Relaxed structures from a DFT study of the Si vacancy at the Si core of the Frank partial of vacancy type in SiC (P63mc)

They can include metastable forms and reference structures, such as a clean host or a free molecule. Learned potentials proposed many of the starting structures, and made any amorphous part.

The defect in the perfect supercell (C384Si383, charge +1, net moment 1 μB), relaxed in r2SCAN:
767
Lattice="15.992 -20.1532 0 15.992 20.1532 0 0 0 12.3107" pbc="T T T"
C 21.319 -13.236 0
C 8.885 -10.702 -0.001
C 10.662 -8.191 0.001
Si 7.108 -7.559 0.004
Si 12.439 -7.561 -0.001
C 7.105 -5.662 0.006
C 12.438 -5.666 0.001
Si 5.33 -5.04 0.008
Si 10.662 -5.041 0.003
Si 15.993 -5.042 -0.001
C 10.659 -3.152 0.004
C 15.992 -3.153 0
C 5.323 -3.149 0.014
Si 3.551 -2.524 0.012
Si 8.883 -2.522 0.007
Si 14.216 -2.521 0.001
C 3.498 -0.633 0.035
C 8.877 -0.627 0.008
C 14.214 -0.626 0.002
Si 5.314 -0.001 0.022
Si 10.659 -0.002 0.005
Si 15.992 -0.002 0
C 5.316 1.879 0.006
C 10.657 1.886 0.003
C 15.991 1.887 0
Si 7.102 2.516 0.005
Si 12.436 2.518 0.002
C 7.1 4.408 0.003
C 12.435 4.414 0.001
Si 5.324 5.03 0
Si 10.659 5.037 0.002
Si 15.991 5.037 0
C 10.66 6.927 0.001
C 15.991 6.928 0.001
Si 8.884 7.557 0
Si 14.215 7.559 0.001
Si 19.545 7.557 0
C 8.885 9.452 0
C 14.216 9.456 0.002
C 19.545 9.454 0.003
Si 10.662 10.078 0
Si 15.992 10.078 0.004
Si 21.322 10.076 0.002
C 10.665 11.969 0
C 15.994 11.972 0.007
C 21.321 11.968 0.004
Si 12.44 12.602 0.002
Si 17.77 12.598 0.007
C 12.444 14.501 0.002
C 17.771 14.502 0.015
Si 16.003 15.128 0.024
C 16.017 17.055 0.048
Si 15.108 -17.7 1.489
C 15.113 -15.79 1.512
Si 13.331 -15.134 1.524
Si 18.644 -15.138 1.531
C 13.332 -13.243 1.53
C 18.652 -13.247 1.531
Si 11.552 -12.603 1.533
Si 16.878 -12.607 1.53
C 11.552 -10.708 1.536
C 16.88 -10.712 1.534
C 22.211 -10.706 1.537
Si 7.996 -10.079 1.539
Si 13.328 -10.082 1.535
Si 18.656 -10.084 1.535
C 7.996 -8.19 1.541
C 13.327 -8.193 1.537
C 18.658 -8.195 1.536
C 23.99 -8.189 1.538
Si 9.774 -7.561 1.54
Si 15.104 -7.562 1.537
Si 20.434 -7.561 1.537
Si 25.766 -7.556 1.538
C 9.772 -5.665 1.542
C 15.104 -5.667 1.538
C 20.436 -5.666 1.536
C 25.769 -5.661 1.536
Si 7.997 -5.042 1.544
Si 13.327 -5.042 1.539
Si 18.658 -5.042 1.537
Si 23.99 -5.04 1.536
C 7.994 -3.152 1.547
C 13.326 -3.153 1.54
C 18.659 -3.153 1.537
C 23.994 -3.151 1.533
C 29.342 -3.12 1.523
Si 11.55 -2.521 1.543
Si 16.881 -2.521 1.538
Si 22.214 -2.521 1.535
Si 27.556 -2.512 1.526
C 11.547 -0.626 1.543
C 16.881 -0.626 1.539
C 22.218 -0.625 1.534
C 27.597 -0.62 1.506
Si 7.994 -0.003 1.546
Si 13.326 -0.002 1.541
Si 18.658 -0.002 1.537
Si 23.995 -0.001 1.53
Si 29.385 0.02 1.489
C 2.627 1.844 1.543
C 7.989 1.884 1.543
C 13.324 1.887 1.54
C 18.657 1.887 1.537
C 23.99 1.888 1.53
C 29.319 1.888 1.521
Si 4.434 2.5 1.541
Si 9.77 2.518 1.542
Si 15.102 2.518 1.539
Si 20.434 2.518 1.534
Si 25.765 2.52 1.527
C 4.428 4.393 1.538
C 9.769 4.412 1.54
C 15.102 4.414 1.539
C 20.433 4.413 1.535
C 25.765 4.413 1.529
Si 7.993 5.036 1.54
Si 13.325 5.038 1.54
Si 18.656 5.037 1.538
Si 23.986 5.037 1.532
C 7.994 6.924 1.539
C 13.326 6.928 1.54
C 18.656 6.927 1.539
C 23.988 6.925 1.535
Si 6.218 7.553 1.537
Si 11.549 7.558 1.54
Si 16.88 7.558 1.54
Si 22.21 7.556 1.537
C 11.551 9.455 1.539
C 16.88 9.455 1.542
C 22.211 9.452 1.54
Si 7.996 10.075 1.538
Si 13.327 10.079 1.54
Si 18.657 10.075 1.542
C 13.33 11.971 1.541
C 18.658 11.968 1.545
Si 15.105 12.599 1.545
Si 20.436 12.593 1.545
Si 13.334 15.13 1.533
C 2.681 -3.142 1.568
Si 6.22 -2.524 1.552
C 6.208 -0.629 1.552
Si 2.687 -0.026 1.601
C 15.11 14.503 1.55
C 20.436 14.493 1.55
Si 18.66 15.102 1.556
Si 16.911 17.606 1.597
C 16.012 -18.309 3.042
C 30.26 -0.632 3.038
Si 17.771 -17.643 3.083
C 17.768 -15.758 3.076
Si 15.992 -15.137 3.058
C 10.663 -13.231 3.071
C 15.99 -13.246 3.066
C 21.319 -13.236 3.074
Si 14.215 -12.605 3.069
Si 19.543 -12.606 3.071
C 8.885 -10.703 3.077
C 14.216 -10.71 3.073
C 19.545 -10.711 3.073
Si 10.662 -10.081 3.075
Si 15.992 -10.083 3.073
Si 21.322 -10.082 3.075
C 10.662 -8.192 3.078
C 15.992 -8.194 3.075
C 21.323 -8.193 3.075
Si 7.11 -7.561 3.082
Si 12.439 -7.561 3.077
Si 17.769 -7.562 3.075
Si 23.1 -7.559 3.076
C 7.11 -5.666 3.084
C 12.438 -5.666 3.078
C 17.77 -5.667 3.076
C 23.102 -5.664 3.075
Si 5.337 -5.046 3.091
Si 10.662 -5.042 3.08
Si 15.993 -5.042 3.076
Si 21.324 -5.041 3.075
Si 26.657 -5.036 3.073
C 5.339 -3.156 3.095
C 10.66 -3.152 3.082
C 15.992 -3.153 3.077
C 21.326 -3.152 3.074
C 26.666 -3.145 3.067
Si 3.573 -2.535 3.115
Si 8.885 -2.522 3.086
Si 14.215 -2.521 3.079
Si 19.548 -2.521 3.075
Si 24.884 -2.519 3.069
C 3.557 -0.643 3.119
C 8.879 -0.627 3.086
C 14.213 -0.626 3.08
C 19.549 -0.626 3.075
C 24.898 -0.624 3.062
Si 0.038 -0.026 3.123
Si 5.342 -0.002 3.095
Si 10.66 -0.002 3.082
Si 15.992 -0.002 3.078
Si 21.326 -0.002 3.072
Si 26.679 0.001 3.052
C 5.322 1.88 3.083
C 10.657 1.887 3.081
C 15.991 1.887 3.078
C 21.324 1.887 3.072
C 26.66 1.886 3.062
Si 7.106 2.518 3.081
Si 12.437 2.518 3.079
Si 17.768 2.518 3.076
Si 23.099 2.518 3.069
Si 28.432 2.518 3.06
C 7.102 4.41 3.078
C 12.436 4.414 3.079
C 17.767 4.414 3.076
C 23.099 4.413 3.071
C 28.433 4.408 3.064
Si 5.325 5.03 3.077
Si 10.66 5.037 3.079
Si 15.991 5.037 3.078
Si 21.321 5.037 3.074
Si 26.653 5.036 3.067
C 10.66 6.926 3.078
C 15.991 6.928 3.079
C 21.322 6.926 3.076
Si 8.884 7.557 3.078
Si 14.214 7.558 3.079
Si 19.545 7.556 3.078
Si 24.876 7.555 3.074
C 8.885 9.452 3.077
C 14.215 9.455 3.079
C 19.545 9.453 3.081
Si 10.662 10.078 3.078
Si 15.992 10.076 3.081
Si 21.323 10.073 3.08
C 10.665 11.968 3.077
C 15.993 11.969 3.083
C 21.323 11.964 3.083
Si 12.441 12.601 3.077
Si 17.771 12.59 3.087
C 12.447 14.502 3.074
C 17.774 14.49 3.092
Si 16 15.103 3.091
C 16.003 17.012 3.109
Si 14.22 17.63 3.075
Si 15.104 -17.652 4.6
C 15.107 -15.759 4.597
Si 13.327 -15.122 4.602
Si 18.657 -15.12 4.615
C 13.328 -13.235 4.608
C 18.655 -13.235 4.611
Si 11.55 -12.6 4.611
Si 16.878 -12.605 4.607
C 11.551 -10.705 4.614
C 16.879 -10.71 4.61
C 22.211 -10.705 4.614
Si 7.996 -10.08 4.617
Si 13.327 -10.081 4.612
Si 18.657 -10.083 4.612
C 7.996 -8.191 4.62
C 13.327 -8.193 4.615
C 18.658 -8.194 4.614
C 23.99 -8.189 4.615
Si 9.774 -7.561 4.618
Si 15.104 -7.561 4.614
Si 20.435 -7.561 4.614
Si 25.767 -7.556 4.615
C 9.774 -5.665 4.62
C 15.104 -5.666 4.615
C 20.436 -5.666 4.614
C 25.771 -5.66 4.613
Si 7.999 -5.043 4.623
Si 13.327 -5.042 4.617
Si 18.659 -5.042 4.614
Si 23.991 -5.039 4.612
C 2.673 -3.159 4.641
C 7.998 -3.153 4.626
C 13.326 -3.153 4.618
C 18.659 -3.153 4.614
C 23.995 -3.15 4.609
C 29.328 -3.147 4.613
Si 6.226 -2.524 4.634
Si 11.549 -2.521 4.621
Si 16.881 -2.522 4.616
Si 22.215 -2.521 4.611
Si 27.548 -2.52 4.608
C 0.914 -0.642 4.641
C 6.217 -0.629 4.634
C 11.546 -0.626 4.622
C 16.881 -0.626 4.616
C 22.22 -0.626 4.608
C 27.564 -0.625 4.594
Si 7.997 -0.002 4.627
Si 13.325 -0.002 4.619
Si 18.659 -0.002 4.614
Si 23.998 -0.001 4.603
Si 29.337 0.001 4.6
C 2.667 1.88 4.622
C 7.991 1.886 4.621
C 13.324 1.887 4.618
C 18.657 1.887 4.614
C 23.991 1.887 4.606
C 29.325 1.881 4.596
Si 4.444 2.518 4.625
Si 9.771 2.519 4.62
Si 15.102 2.518 4.617
Si 20.434 2.518 4.612
Si 25.765 2.518 4.602
C 4.44 4.408 4.618
C 9.77 4.413 4.618
C 15.102 4.414 4.617
C 20.433 4.413 4.613
C 25.766 4.411 4.605
Si 7.994 5.037 4.618
Si 13.325 5.038 4.618
Si 18.656 5.037 4.615
Si 23.987 5.036 4.609
C 7.994 6.924 4.616
C 13.325 6.928 4.618
C 18.656 6.927 4.617
C 23.988 6.925 4.613
Si 6.217 7.554 4.614
Si 11.549 7.558 4.617
Si 16.879 7.557 4.618
Si 22.21 7.556 4.615
C 11.55 9.454 4.617
C 16.88 9.454 4.62
C 22.211 9.451 4.618
Si 7.996 10.075 4.615
Si 13.326 10.078 4.618
Si 18.657 10.074 4.621
C 13.328 11.97 4.618
C 18.658 11.964 4.624
Si 15.105 12.595 4.623
Si 20.437 12.591 4.624
C 15.108 14.496 4.628
C 20.438 14.486 4.627
Si 13.329 15.116 4.618
Si 18.664 15.104 4.635
Si 2.682 -0.001 4.656
Si 16.896 17.62 4.655
C 15.994 -18.27 6.141
Si 15.992 -15.12 6.142
C 10.661 -13.229 6.149
C 15.99 -13.234 6.145
Si 14.214 -12.599 6.147
C 26.66 -3.148 6.148
Si 24.881 -2.519 6.148
C 24.886 -0.625 6.142
C 30.214 -0.625 6.14
Si 21.327 -0.002 6.149
Si 26.66 0 6.138
C 21.324 1.887 6.149
C 26.656 1.887 6.139
Si 23.099 2.518 6.146
Si 28.428 2.52 6.137
C 23.099 4.412 6.148
C 28.431 4.411 6.14
Si 26.652 5.037 6.144
Si 15.99 -20.152 6.17
Si 17.769 -17.634 6.157
C 17.768 -15.744 6.152
C 21.321 -13.231 6.154
Si 19.544 -12.599 6.152
C 8.884 -10.703 6.155
C 14.215 -10.706 6.151
C 19.545 -10.706 6.152
Si 10.662 -10.08 6.153
Si 15.992 -10.082 6.15
Si 21.323 -10.08 6.153
C 10.662 -8.191 6.156
C 15.993 -8.194 6.152
C 21.324 -8.192 6.153
Si 7.109 -7.56 6.159
Si 12.439 -7.561 6.154
Si 17.77 -7.562 6.153
Si 23.101 -7.559 6.154
C 7.108 -5.665 6.162
C 12.438 -5.666 6.156
C 17.77 -5.667 6.153
C 23.104 -5.663 6.152
Si 5.334 -5.043 6.167
Si 10.662 -5.041 6.159
Si 15.993 -5.042 6.154
Si 21.325 -5.041 6.152
Si 26.656 -5.038 6.153
C 5.332 -3.153 6.17
C 10.66 -3.152 6.161
C 15.992 -3.153 6.155
C 21.327 -3.152 6.151
Si 3.56 -2.524 6.181
Si 8.885 -2.521 6.165
Si 14.215 -2.521 6.157
Si 19.548 -2.521 6.152
C 3.557 -0.629 6.186
C 8.877 -0.626 6.168
C 14.213 -0.626 6.158
C 19.55 -0.626 6.152
Si 5.332 -0.001 6.175
Si 10.658 -0.002 6.162
Si 15.992 -0.002 6.156
C 5.328 1.885 6.163
C 10.657 1.887 6.159
C 15.991 1.887 6.155
Si 7.107 2.519 6.161
Si 12.436 2.519 6.157
Si 17.768 2.518 6.154
C 7.105 4.412 6.157
C 12.435 4.414 6.157
C 17.767 4.414 6.154
Si 5.33 5.036 6.157
Si 10.659 5.037 6.157
Si 15.991 5.038 6.156
Si 21.322 5.037 6.151
C 10.66 6.927 6.156
C 15.991 6.928 6.157
C 21.322 6.926 6.154
Si 8.883 7.557 6.156
Si 14.214 7.559 6.157
Si 19.545 7.557 6.156
Si 24.875 7.556 6.152
C 8.884 9.452 6.155
C 14.214 9.456 6.158
C 19.545 9.453 6.159
Si 10.661 10.077 6.156
Si 15.991 10.077 6.16
Si 21.323 10.074 6.158
C 10.663 11.967 6.155
C 15.992 11.969 6.163
C 21.323 11.963 6.162
Si 12.439 12.598 6.158
Si 17.77 12.593 6.164
C 12.443 14.495 6.157
C 17.77 14.489 6.169
Si 15.995 15.112 6.172
C 15.995 17.002 6.178
Si 14.218 17.633 6.157
Si 15.095 -17.627 7.673
C 15.1 -15.739 7.679
Si 13.323 -15.113 7.68
Si 18.656 -15.117 7.691
C 13.325 -13.228 7.685
C 18.655 -13.232 7.69
Si 11.548 -12.596 7.688
Si 16.878 -12.6 7.687
C 11.549 -10.703 7.692
C 16.879 -10.707 7.689
C 22.211 -10.704 7.693
Si 7.996 -10.079 7.695
Si 13.326 -10.08 7.691
Si 18.657 -10.082 7.691
C 7.995 -8.189 7.698
C 13.327 -8.192 7.693
C 18.658 -8.194 7.692
C 23.99 -8.189 7.693
Si 9.773 -7.559 7.696
Si 15.104 -7.561 7.692
Si 20.435 -7.561 7.692
Si 25.767 -7.556 7.694
C 9.772 -5.664 7.698
C 15.104 -5.666 7.693
C 20.437 -5.666 7.691
C 25.771 -5.66 7.693
Si 7.996 -5.041 7.701
Si 13.327 -5.042 7.695
Si 18.659 -5.042 7.692
Si 23.991 -5.039 7.692
C 7.992 -3.151 7.704
C 13.326 -3.152 7.696
C 18.66 -3.153 7.692
C 2.663 -3.149 7.713
C 23.995 -3.15 7.689
C 29.322 -3.146 7.693
Si 6.217 -2.521 7.71
Si 11.549 -2.521 7.699
Si 16.882 -2.521 7.693
Si 22.215 -2.521 7.69
Si 27.544 -2.517 7.688
C 0.886 -0.622 7.71
C 6.204 -0.626 7.719
C 11.545 -0.626 7.7
C 16.882 -0.626 7.694
C 22.217 -0.626 7.688
C 27.543 -0.623 7.679
Si 2.658 0.002 7.716
Si 7.988 -0.002 7.708
Si 13.325 -0.002 7.697
Si 18.659 -0.002 7.692
Si 23.993 -0.001 7.685
Si 29.311 0.005 7.673
C 2.662 1.887 7.696
C 7.99 1.886 7.701
C 13.324 1.887 7.696
C 18.657 1.887 7.692
C 23.989 1.887 7.684
C 29.315 1.891 7.674
Si 4.439 2.519 7.699
Si 9.77 2.518 7.699
Si 15.102 2.518 7.695
Si 20.434 2.518 7.689
Si 25.762 2.519 7.68
C 4.439 4.411 7.695
C 9.77 4.413 7.697
C 15.101 4.414 7.695
C 20.434 4.413 7.691
C 25.764 4.413 7.683
Si 7.994 5.037 7.697
Si 13.325 5.038 7.696
Si 18.656 5.037 7.693
Si 23.986 5.037 7.687
C 7.994 6.925 7.695
C 13.325 6.928 7.696
C 18.656 6.927 7.695
C 23.987 6.926 7.69
Si 6.218 7.555 7.694
Si 11.549 7.558 7.695
Si 16.879 7.558 7.696
Si 22.21 7.557 7.693
C 11.55 9.454 7.695
C 16.879 9.456 7.699
C 22.21 9.452 7.697
Si 7.996 10.075 7.694
Si 13.326 10.079 7.697
Si 18.657 10.076 7.699
C 13.328 11.971 7.698
C 18.657 11.967 7.703
Si 15.104 12.601 7.704
Si 20.435 12.595 7.701
C 15.107 14.5 7.71
C 20.433 14.491 7.704
Si 13.329 15.119 7.699
Si 18.659 15.114 7.707
Si 16.882 17.638 7.717
C 15.982 -18.254 9.207
Si 17.76 -17.632 9.226
C 17.764 -15.744 9.227
Si 15.988 -15.118 9.221
C 10.659 -13.227 9.226
C 15.989 -13.232 9.225
C 21.32 -13.232 9.233
Si 14.213 -12.598 9.225
Si 19.542 -12.604 9.232
C 8.884 -10.702 9.233
C 14.215 -10.705 9.229
C 19.544 -10.709 9.232
Si 10.661 -10.079 9.231
Si 15.992 -10.082 9.229
Si 21.322 -10.081 9.232
C 10.661 -8.19 9.234
C 15.993 -8.193 9.231
C 21.324 -8.192 9.231
Si 7.107 -7.558 9.237
Si 12.439 -7.56 9.232
Si 17.77 -7.561 9.231
Si 23.101 -7.559 9.232
C 7.104 -5.662 9.24
C 12.438 -5.665 9.234
C 17.77 -5.666 9.231
C 23.103 -5.664 9.23
Si 5.328 -5.038 9.242
Si 10.661 -5.041 9.236
Si 15.993 -5.042 9.232
Si 21.325 -5.041 9.23
Si 26.657 -5.035 9.234
C 10.659 -3.152 9.238
C 15.993 -3.153 9.233
C 21.327 -3.152 9.229
C 5.32 -3.147 9.248
C 26.663 -3.146 9.231
Si 8.883 -2.521 9.242
Si 14.216 -2.521 9.235
Si 19.548 -2.521 9.23
Si 24.881 -2.519 9.229
C 8.875 -0.626 9.245
C 14.214 -0.626 9.235
C 19.549 -0.626 9.23
C 24.883 -0.624 9.226
C 30.197 -0.613 9.207
Si 10.657 -0.002 9.24
Si 15.992 -0.002 9.233
Si 21.326 -0.002 9.228
Si 26.657 0.002 9.221
Si 31.956 0.023 9.23
C 5.32 1.885 9.241
C 10.656 1.887 9.237
C 15.991 1.887 9.233
C 21.324 1.887 9.228
C 26.651 1.889 9.218
Si 7.102 2.517 9.238
Si 12.436 2.518 9.235
Si 17.768 2.518 9.231
Si 23.099 2.518 9.225
Si 28.42 2.527 9.21
C 7.102 4.41 9.236
C 12.435 4.414 9.235
C 17.768 4.414 9.232
C 23.099 4.413 9.226
C 28.427 4.417 9.217
Si 5.327 5.035 9.235
Si 10.659 5.037 9.235
Si 15.991 5.038 9.233
Si 21.321 5.037 9.229
Si 26.649 5.04 9.222
C 10.66 6.927 9.235
C 15.991 6.928 9.235
C 21.322 6.926 9.232
Si 8.884 7.557 9.234
Si 14.214 7.559 9.235
Si 19.545 7.557 9.234
Si 24.875 7.557 9.229
C 8.885 9.452 9.233
C 14.215 9.456 9.236
C 19.545 9.454 9.237
Si 10.662 10.078 9.234
Si 15.991 10.08 9.238
Si 21.322 10.076 9.236
C 10.665 11.969 9.234
C 15.992 11.973 9.242
C 21.321 11.967 9.24
Si 12.441 12.603 9.238
Si 17.768 12.6 9.241
C 12.446 14.502 9.241
C 17.768 14.499 9.246
Si 14.213 17.648 9.229
Si 3.542 -2.515 9.253
C 3.505 -0.622 9.277
Si 5.304 -0.001 9.257
Si 15.997 15.132 9.25
C 15.994 17.03 9.263
Si 15.085 -17.641 10.737
Si 29.326 0.024 10.739
C 29.305 1.899 10.744
C 15.099 -15.748 10.759
Si 13.322 -15.117 10.759
Si 18.647 -15.134 10.772
C 13.325 -13.231 10.763
C 18.651 -13.243 10.772
Si 11.548 -12.597 10.766
Si 16.878 -12.604 10.766
C 11.55 -10.704 10.769
C 16.88 -10.709 10.768
C 22.211 -10.705 10.771
Si 7.996 -10.078 10.772
Si 13.327 -10.081 10.769
Si 18.656 -10.083 10.77
C 7.995 -8.189 10.775
C 13.327 -8.192 10.771
C 18.658 -8.194 10.77
C 23.99 -8.189 10.771
Si 9.773 -7.56 10.773
Si 15.104 -7.561 10.77
Si 20.435 -7.561 10.77
Si 25.766 -7.556 10.772
C 9.771 -5.664 10.775
C 15.104 -5.666 10.771
C 20.436 -5.666 10.769
C 25.769 -5.66 10.771
Si 7.995 -5.04 10.777
Si 13.327 -5.042 10.773
Si 18.659 -5.042 10.77
Si 23.99 -5.039 10.77
C 7.99 -3.15 10.781
C 13.326 -3.152 10.774
C 18.659 -3.153 10.77
C 2.641 -3.121 10.792
C 23.994 -3.15 10.768
C 29.339 -3.122 10.784
Si 6.214 -2.522 10.784
Si 11.55 -2.521 10.776
Si 16.882 -2.521 10.771
Si 22.214 -2.52 10.768
Si 27.551 -2.512 10.77
C 6.195 -0.627 10.792
C 11.547 -0.626 10.777
C 16.881 -0.626 10.771
C 22.217 -0.626 10.768
C 27.556 -0.619 10.763
Si 2.594 0.019 10.816
Si 7.986 -0.002 10.784
Si 13.326 -0.002 10.774
Si 18.659 -0.002 10.77
Si 23.993 -0.001 10.765
C 2.656 1.887 10.769
C 7.987 1.885 10.778
C 13.324 1.887 10.774
C 18.657 1.887 10.77
C 23.989 1.887 10.764
Si 4.433 2.517 10.775
Si 9.769 2.518 10.776
Si 15.102 2.518 10.772
Si 20.434 2.518 10.768
Si 25.763 2.52 10.76
C 4.434 4.406 10.773
C 9.768 4.412 10.774
C 15.102 4.414 10.772
C 20.433 4.413 10.768
C 25.764 4.414 10.762
Si 7.992 5.036 10.774
Si 13.325 5.038 10.773
Si 18.656 5.037 10.771
Si 23.986 5.037 10.765
C 7.994 6.924 10.773
C 13.326 6.928 10.773
C 18.656 6.927 10.772
C 23.987 6.926 10.768
Si 6.217 7.553 10.772
Si 11.55 7.559 10.773
Si 16.88 7.558 10.773
Si 22.21 7.557 10.771
C 11.551 9.456 10.773
C 16.88 9.456 10.775
C 22.21 9.453 10.774
Si 7.996 10.075 10.771
Si 13.328 10.081 10.774
Si 18.657 10.077 10.776
C 13.331 11.974 10.776
C 18.656 11.97 10.779
Si 15.106 12.607 10.782
Si 20.431 12.6 10.778
C 15.112 14.515 10.792
C 20.426 14.501 10.782
Si 13.333 15.134 10.782
Si 18.649 15.129 10.782
Si 16.853 17.698 10.816
C 0.745 -0.519 10.894
C 31.768 0.167 11.937
C 15.951 -18.451 12.237
C 30.382 -0.518 12.241
Si 17.726 -17.701 12.294
C 17.744 -15.79 12.308
Si 15.986 -15.129 12.297
C 10.661 -13.229 12.304
C 15.99 -13.241 12.303
Si 14.214 -12.603 12.303
Si 19.542 -12.605 12.308
C 14.215 -10.709 12.307
C 19.545 -10.71 12.308
Si 10.662 -10.081 12.309
Si 15.992 -10.083 12.307
Si 21.322 -10.082 12.309
C 15.992 -8.194 12.308
C 21.323 -8.193 12.309
Si 17.769 -7.562 12.308
Si 23.1 -7.559 12.309
C 17.77 -5.667 12.309
C 23.102 -5.664 12.308
Si 21.324 -5.041 12.308
Si 26.656 -5.035 12.309
C 21.326 -3.152 12.307
C 26.662 -3.146 12.306
Si 19.548 -2.521 12.308
Si 24.882 -2.518 12.306
C 19.549 -0.626 12.308
C 24.889 -0.624 12.304
Si 21.326 -0.002 12.306
Si 26.665 0.004 12.297
C 21.324 1.887 12.306
C 26.654 1.889 12.298
Si 17.768 2.518 12.309
Si 23.099 2.519 12.303
Si 28.425 2.522 12.29
C 17.768 4.414 12.309
C 23.099 4.413 12.304
C 28.428 4.411 12.297
Si 21.321 5.037 12.307
Si 26.65 5.037 12.301
C 21.322 6.926 12.309
Si 24.876 7.556 12.307
Si 14.261 17.7 12.304
